Relaxed point defects in Cu2InAlSe4 (I-4)

Each is one defect in a periodic cell, named by the atoms that it adds and removes. Nearby atoms may have rearranged, and its site needn't be the most stable one. Unless it was free, the lattice is the bulk crystal's, which may come from another functional.

One interstitial H atom (Al6Cu12HIn6Se24, charge +1), relaxed in r2SCAN:
49
Lattice="2.8486 -8.5459 -5.6808 2.8486 8.5459 -5.6808 8.5459 -2.8486 5.6808" pbc="T T T"
Cu 5.701 -0.003 -11.337
Cu 5.705 -2.848 -8.491
Al 8.537 -0.01 -8.486
Cu 5.701 2.84 -8.508
Se 9.88 -1.502 -7.154
Se 7.215 1.499 -7.156
Se 7.204 -4.174 -7.111
Se 4.194 -1.516 -7.138
Se 4.197 4.185 -7.15
Cu 2.847 -2.846 -5.652
In 5.688 0.025 -5.674
Cu 8.53 2.848 -5.666
In 5.687 5.708 -5.654
In 5.672 -5.7 -5.639
Cu 8.571 -2.819 -5.631
Cu 2.891 2.87 -5.634
Se 7.146 -1.533 -4.163
Se 12.898 -1.528 -4.151
Se 9.914 1.527 -4.182
Se 7.196 4.182 -4.161
Se 4.193 7.211 -4.152
Se 7.178 -7.208 -4.136
Se 4.188 -4.177 -4.147
Se 9.897 -4.166 -4.127
Se 4.185 1.499 -4.135
Cu 8.907 -0.347 -3.144
Al 5.608 2.948 -2.876
Cu 8.55 -5.702 -2.813
Al 5.681 -2.876 -2.786
Al 11.429 -2.863 -2.791
Cu 2.821 -0.014 -2.801
Al 11.417 2.829 -2.796
Cu 8.537 5.702 -2.82
H 7.796 0.772 -2.238
Se 10.068 -7.041 -1.471
Se 7.031 -4.361 -1.469
Se 4.357 -1.357 -1.476
Se 1.329 1.348 -1.466
Se 10.076 4.356 -1.497
Se 10.118 -1.391 -1.408
Se 6.847 1.521 -1.268
In 8.574 -8.566 0.005
In 8.528 -2.88 0.047
Cu 5.623 -0.072 0.098
In 8.669 2.949 0.136
Se 10.042 -4.38 1.533
Se 7.057 -1.34 1.538
Se 10.068 1.31 1.551
Al 8.543 -0.003 2.888

One interstitial H atom (Al6Cu12HIn6Se24, charge -1), loosely relaxed in r2SCAN:
49
Lattice="2.8486 -8.5459 -5.6808 2.8486 8.5459 -5.6808 8.5459 -2.8486 5.6808" pbc="T T T"
Se 6.776 -1.331 -9.84
Cu 5.577 -2.884 -8.455
Cu 5.812 2.826 -8.409
Se 7.395 1.341 -7.327
Se 7.221 -4.187 -7.19
Se 9.927 -1.574 -7.075
Se 4.147 -1.463 -7.103
Se 4.323 4.284 -7.106
In 5.803 0.068 -5.757
Cu 8.514 2.767 -5.76
In 5.704 -5.667 -5.677
Cu 2.93 2.911 -5.705
Cu 8.531 -2.88 -5.625
In 11.373 0.011 -5.647
Se 7.256 -7.113 -4.209
Se 4.211 -4.167 -4.165
Se 7.207 -1.494 -4.177
Se 4.248 1.526 -4.212
Se 9.924 1.564 -4.161
Se 7.227 4.116 -4.207
Se 9.934 -4.168 -4.137
Se 12.9 -1.441 -4.122
Al 5.929 -8.901 -3.178
Cu 2.872 0.043 -2.87
Cu 8.581 0.018 -2.851
Cu 8.552 -5.643 -2.794
Al 5.7 -2.811 -2.842
Al 11.421 -2.813 -2.808
Al 11.463 2.827 -2.783
Al 5.72 2.858 -2.849
Cu 8.532 5.643 -2.819
Se 10.056 -7.049 -1.474
Se 7.018 -4.307 -1.477
Se 4.399 -1.293 -1.538
Se 10.085 -1.315 -1.471
Se 1.337 1.366 -1.492
Se 7.073 1.381 -1.507
Se 10.086 4.331 -1.495
Cu 11.308 -11.309 -0.016
Cu 11.37 -5.695 0.046
In 8.543 -2.817 0.016
Cu 5.734 0.064 -0.017
In 8.568 2.867 0.02
In 2.936 -2.624 0.21
Se 10.035 -4.336 1.519
H 3.905 -1.376 1.461
Se 7.025 -1.333 1.52
Se 10.025 1.295 1.504
Al 8.522 -0.008 2.856

One interstitial H atom (Al6Cu12HIn6Se24, atomic moments summing to 0.7 μB), loosely relaxed in r2SCAN:
49
Lattice="2.8486 -8.5459 -5.6808 2.8486 8.5459 -5.6808 8.5459 -2.8486 5.6808" pbc="T T T"
Cu 5.704 -2.859 -8.47
Al 8.533 -0.01 -8.494
Cu 5.696 2.83 -8.524
Se 4.19 -1.498 -7.163
Se 9.88 -1.502 -7.167
Se 7.203 1.488 -7.168
Se 4.191 4.2 -7.187
Se 7.221 -4.164 -7.09
Cu 2.885 -2.861 -5.68
Cu 8.5 2.823 -5.654
Cu 2.907 2.885 -5.67
In 5.678 5.7 -5.665
In 5.694 -5.704 -5.645
Cu 14.213 -2.898 -5.639
Cu 8.577 -2.805 -5.638
In 5.673 0.021 -5.64
Se 7.158 -1.543 -4.153
Se 9.929 1.524 -4.194
Se 7.167 4.172 -4.166
Se 7.189 -7.216 -4.13
Se 4.205 -4.185 -4.15
Se 9.793 -4.107 -4.053
Se 12.877 -1.545 -4.147
Se 4.149 1.513 -4.146
Se 4.192 7.191 -4.141
Cu 8.887 -0.317 -3.13
Al 5.579 2.931 -2.873
Cu 8.531 -5.711 -2.77
Al 5.695 -2.882 -2.781
Al 11.372 -2.857 -2.784
Cu 2.821 -0.011 -2.795
H 7.73 0.793 -2.288
Se 10.124 4.415 -1.614
Se 10.09 -7.068 -1.478
Se 4.359 -1.367 -1.476
Se 7.007 -4.365 -1.424
Se 10.103 -1.356 -1.393
Se 1.335 1.299 -1.401
Se 6.821 1.549 -1.297
In 8.579 -8.574 -0.005
In 8.534 -2.867 0.055
Cu 5.639 -0.046 0.066
In 8.761 2.998 0.231
Se 10.091 -4.379 1.485
Se 7.064 -1.311 1.523
Se 10.164 1.193 1.649
Al 8.585 -5.672 2.842
Cu 5.674 -2.829 2.809
Al 8.593 -0.049 2.909
